Relaxed crystal structures

Hf3Tc2Au (P4/mmm), relaxed in r2SCAN:
{"group": "P4/mmm", "cell": {"a": 3.315, "c": 9.804}, "sites": [["Hf", "1a", 0, 0, 0], ["Hf", "2g", 0, 0, 0.3187], ["Tc", "2h", 0.5, 0.5, 0.1692], ["Au", "1d", 0.5, 0.5, 0.5]]}
